Relaxed structures from a DFT study of the aqueous oxidation of the Si-Si bond of SiH-Si at a corner of a ten-atom cage cut from silicon and capped with H, as on a (111) face (a cluster model of silicon) by peracetic acid; 3 further explicit waters, one-step oxidation

They can include metastable forms and fragments. Learned potentials proposed many of the starting structures.

The reactants' complex (2 C, 26 H, 6 O and 10 Si atoms, singlet), relaxed in B3LYP-D4 in a continuum of water:
44
pbc="F F F"
Si -1.17 2.553 0.581
Si 0.504 2.583 2.226
Si 2.301 3.903 1.491
Si 3.171 3.023 -0.503
Si 1.485 3.005 -2.137
Si -0.313 1.675 -1.421
Si 0.449 -0.513 -1.052
Si 2.113 -0.5 0.602
Si 1.258 0.392 2.597
Si 3.908 0.826 -0.123
O -3.062 -3.64 -0.722
O -3.407 -2.428 -1.398
C -3.522 -1.372 -0.564
C -4.027 -0.176 -1.309
O -3.275 -1.424 0.624
O 0.593 -4.224 0.549
O -1.322 -2.935 2.013
O -0.771 -4.311 -1.777
H -2.316 1.728 1.051
H -1.669 3.937 0.347
H -0.048 3.145 3.494
H 3.363 3.934 2.536
H 1.84 5.302 1.267
H 4.313 3.862 -0.968
H 1.017 4.396 -2.39
H 2.029 2.468 -3.416
H -1.377 1.67 -2.466
H -0.678 -1.379 -0.63
H 1.009 -1.073 -2.314
H 2.595 -1.893 0.843
H 2.319 0.39 3.643
H 0.132 -0.447 3.096
H 4.475 0.26 -1.379
H 4.985 0.826 0.906
H -2.178 -3.873 -1.167
H -3.725 -0.201 -2.364
H -5.128 -0.185 -1.258
H -3.659 0.733 -0.819
H -0.055 -3.714 1.097
H 1.409 -3.7 0.565
H -2 -2.488 1.462
H -0.958 -2.231 2.572
H -0.17 -4.256 -0.986
H -0.44 -3.649 -2.402

The products' complex (2 C, 26 H, 6 O and 10 Si atoms, singlet), relaxed in B3LYP-D4 in a continuum of water:
44
pbc="F F F"
Si -0.926 -0.934 4.422
Si -0.025 1.043 3.532
Si 2.191 0.702 2.819
Si 2.492 -1.214 1.488
Si 1.448 -3.09 2.429
Si -0.821 -2.643 2.816
Si -1.924 -1.999 0.844
Si -1.3 0.134 0.062
Si -1.443 1.715 1.787
Si 1.616 -0.804 -0.652
O 0.273 0.165 -0.497
O 0.571 -0.093 -3.812
C -0.745 -0.032 -3.801
C -1.411 -1.375 -3.727
O -1.364 1.031 -3.84
O 1.789 2.206 -3.71
O 1.011 2.896 -1.203
O -1.461 3.363 -2.296
H -2.337 -0.689 4.831
H -0.164 -1.355 5.63
H -0.006 2.098 4.587
H 2.663 1.899 2.068
H 3.042 0.57 4.035
H 3.954 -1.479 1.352
H 1.602 -4.25 1.507
H 2.095 -3.443 3.724
H -1.479 -3.873 3.346
H -3.385 -1.913 1.123
H -1.716 -3.023 -0.218
H -2.187 0.491 -1.073
H -2.844 1.76 2.291
H -1.078 3.069 1.287
H 2.592 -0.061 -1.482
H 1.235 -2.064 -1.338
H 1.609 2.511 -2.781
H -2.5 -1.272 -3.791
H -1.038 -2.022 -4.536
H -1.138 -1.856 -2.774
H 1.008 0.827 -3.804
H 2.748 2.07 -3.757
H 0.11 3.168 -1.508
H 0.863 1.997 -0.855
H -2.182 3.21 -1.666
H -1.44 2.557 -2.855
